Relaxed crystal structures

Cs4KHg3F12 (Im-3m), relaxed in r2SCAN:
{"group": "Im-3m", "cell": {"a": 9.269}, "sites": [["Cs", "8c", 0.25, 0.25, 0.25], ["K", "2a", 0, 0, 0], ["Hg", "6b", 0, 0.5, 0.5], ["F", "12d", 0.25, 0, 0.5], ["F", "12e", 0.2709, 0, 0]]}

MnFeB3 (Cmcm), relaxed in r2SCAN:
{"group": "Cmcm", "cell": {"a": 2.939, "b": 18.027, "c": 2.974}, "sites": [["Mn", "4c", 0, 0.0722, 0.25], ["Fe", "4c", 0, 0.7959, 0.25], ["B", "4c", 0, 0.3796, 0.25], ["B", "4c", 0, 0.4756, 0.25], ["B", "4c", 0, 0.6739, 0.25]]}

Fe13Ge2 (P-1), relaxed in PBEsol:
{"group": "P-1", "cell": {"a": 4.665, "b": 6.274, "c": 6.321, "alpha": 66.81, "beta": 81.88, "gamma": 82.19}, "sites": [["Fe", "1a", 0, 0, 0], ["Fe", "2i", 0.1354, 0.805, 0.4649], ["Fe", "2i", 0.1981, 0.2014, 0.2001], ["Fe", "2i", 0.2758, 0.6054, 0.9293], ["Fe", "2i", 0.3327, 0.0019, 0.6651], ["Fe", "2i", 0.4054, 0.3988, 0.3982], ["Fe", "2i", 0.4579, 0.8037, 0.1306], ["Ge", "2i", 0.0709, 0.3976, 0.7435]]}

Cr3Mn3Ni16Si7 (R3m), relaxed in r2SCAN:
{"group": "R3m", "cell": {"a": 7.806, "c": 19.119}, "sites": [["Cr", "9b", 0.1282, 0.8718, 0], ["Mn", "9b", 0.2023, 0.7977, 0.5374], ["Ni", "3a", 0, 0, 0.1043], ["Ni", "3a", 0, 0, 0.3172], ["Ni", "3a", 0, 0, 0.5522], ["Ni", "3a", 0, 0, 0.7698], ["Ni", "9b", 0.1087, 0.8913, 0.6571], ["Ni", "9b", 0.157, 0.843, 0.3961], ["Ni", "9b", 0.1769, 0.8231, 0.1411], ["Ni", "9b", 0.2221, 0.7779, 0.8787], ["Si", "3a", 0, 0, 0.4346], ["Si", "9b", 0.1654, 0.8346, 0.269], ["Si", "9b", 0.1674, 0.8326, 0.767]]}

La4IrO7 (C2/m), relaxed in r2SCAN:
{"group": "C2/m", "cell": {"a": 13.613, "b": 3.939, "c": 9.494, "beta": 132.93}, "sites": [["La", "4i", 0.2488, 0, 0.8387], ["La", "4i", 0.4156, 0, 0.6133], ["Ir", "2a", 0, 0, 0], ["O", "2b", 0, 0.5, 0], ["O", "4i", 0.0911, 0, 0.895], ["O", "4i", 0.2044, 0, 0.5563], ["O", "4i", 0.3736, 0, 0.3107]]}

Fe13Ge2 (C2/m), relaxed in r2SCAN:
{"group": "C2/m", "cell": {"a": 8.602, "b": 4.067, "c": 10.303, "beta": 97.75}, "sites": [["Fe", "2a", 0, 0, 0], ["Fe", "4i", 0.7321, 0, 0.066], ["Fe", "4i", 0.4681, 0, 0.1305], ["Fe", "4i", 0.2059, 0, 0.2], ["Ge", "4i", 0.935, 0, 0.2672], ["Fe", "4i", 0.6621, 0, 0.3334], ["Fe", "4i", 0.3989, 0, 0.4026], ["Fe", "4i", 0.1356, 0, 0.4696]]}
